Relaxed surfaces of La3Ta2N6 (I4/mmm)

Miller indices refer to the conventional cell with roughly a = 4.1 Å, c = 20.2 Å. A slab's termination, or an adsorbate's site, needn't be the most stable one. Unless it was free, the lattice is the bulk crystal's, which may come from another functional.

A (001) slab (12 La, 24 N and 8 Ta atoms), relaxed in r2SCAN:
44
Lattice="4.0703 0 0 0 8.1407 0 0 0 35.817" pbc="T T F"
La 0 0 8.062
N 2.035 0 9.161
N 0 1.964 9.534
N 0 6.177 9.534
Ta 2.035 2.057 9.878
Ta 2.035 6.084 9.878
N 2.035 4.07 9.951
La 0 4.07 11.34
La 0 0 11.582
N 2.035 1.758 11.762
N 2.035 6.383 11.762
N 0 4.07 13.892
N 0 0 13.961
La 2.035 2.023 14.278
La 2.035 6.117 14.278
Ta 0 4.07 15.844
Ta 0 0 15.906
N 2.035 4.07 16.144
N 2.035 0 16.187
N 0 2.038 16.163
N 0 6.102 16.163
La 2.035 2.035 17.908
La 2.035 6.106 17.908
N 2.035 4.07 19.63
N 2.035 0 19.673
N 0 2.032 19.654
N 0 6.109 19.654
Ta 0 4.07 19.911
Ta 0 0 19.973
La 2.035 2.047 21.539
La 2.035 6.094 21.539
N 0 0 21.925
N 0 4.07 21.856
N 2.035 2.313 24.055
N 2.035 5.828 24.055
La 0 4.07 24.235
La 0 0 24.477
N 2.035 0 25.866
Ta 2.035 2.014 25.938
Ta 2.035 6.127 25.938
N 0 2.107 26.283
N 0 6.034 26.283
N 2.035 4.07 26.656
La 0 4.07 27.755

A (001) slab (12 La, 24 N and 8 Ta atoms), relaxed in r2SCAN:
44
Lattice="5.7563 0 0 0 5.7563 0 0 0 33.7013" pbc="T T F"
N 2.683 3.074 7.819
N 0.205 5.552 7.819
La 0.099 2.969 8.163
La 2.788 5.657 8.163
Ta 2.883 2.874 9.71
Ta 0.005 5.752 9.71
N 4.322 1.435 9.897
N 1.444 1.435 10.015
N 4.322 4.313 10.015
N 1.444 4.313 10.126
La 0.01 2.879 11.788
La 2.878 5.747 11.788
N 1.444 1.435 13.507
N 4.322 1.435 13.503
N 1.444 4.313 13.513
N 4.322 4.313 13.507
Ta 2.884 2.873 13.819
Ta 0.003 5.753 13.819
La 0.003 2.873 15.427
La 2.884 5.754 15.427
N 5.753 0.004 15.763
N 2.891 2.866 15.763
N 0.013 2.882 17.886
N 2.874 5.744 17.886
La 2.881 2.875 18.222
La 0.006 5.751 18.222
Ta 0.006 2.875 19.83
Ta 2.882 5.751 19.83
N 1.444 1.435 20.142
N 4.322 1.435 20.136
N 1.444 4.313 20.146
N 4.322 4.313 20.142
La 0 0.001 21.861
La 2.888 2.869 21.861
N 4.322 1.435 23.523
N 1.444 1.435 23.634
N 4.322 4.313 23.634
N 1.444 4.313 23.752
Ta 0.004 2.874 23.939
Ta 2.883 5.752 23.939
La 5.666 0.091 25.486
La 2.978 2.779 25.486
N 3.083 0.196 25.83
N 5.561 2.674 25.83

A (001) slab with La4N4 beyond the crystal's formula (10 La, 16 N and 4 Ta atoms), relaxed in r2SCAN:
30
Lattice="5.7563 0 0 0 5.7563 0 0 0 28.534" pbc="T T F"
La 0.204 0.205 7.963
La 2.674 2.673 7.963
N 2.53 0.347 8.226
N 0.348 2.531 8.226
N 2.957 2.957 10.289
N 5.678 5.677 10.289
La 2.877 0 10.575
La 0.002 2.878 10.575
Ta 2.893 2.891 12.234
Ta 5.742 5.744 12.234
N 1.439 1.439 12.483
N 4.317 1.439 12.541
N 1.439 4.317 12.538
N 4.317 4.317 12.616
La 2.87 0 14.267
La 0.008 2.878 14.267
N 4.317 1.439 15.918
N 1.439 1.439 15.997
N 4.317 4.317 15.993
N 1.439 4.317 16.051
Ta 5.742 0.013 16.3
Ta 2.893 2.866 16.3
La 2.877 0 17.959
La 0.002 2.878 17.959
N 5.678 0.079 18.245
N 2.957 2.799 18.245
N 0.348 3.225 20.309
N 2.53 5.409 20.309
La 2.674 3.083 20.571
La 0.204 5.552 20.571

A (001) slab with La beyond the crystal's formula (4 La, 6 N and 2 Ta atoms), relaxed in r2SCAN:
12
Lattice="4.0703 0 0 0 4.0703 0 0 0 25.7285" pbc="T T F"
La 0 0 7.962
N 2.035 0 9.448
N 0 2.035 9.448
Ta 2.035 2.035 9.791
La 0 0 11.558
N 2.035 2.035 11.755
N 0 0 13.973
La 2.035 2.035 14.171
Ta 0 0 15.938
N 2.035 0 16.281
N 0 2.035 16.281
La 2.035 2.035 17.767
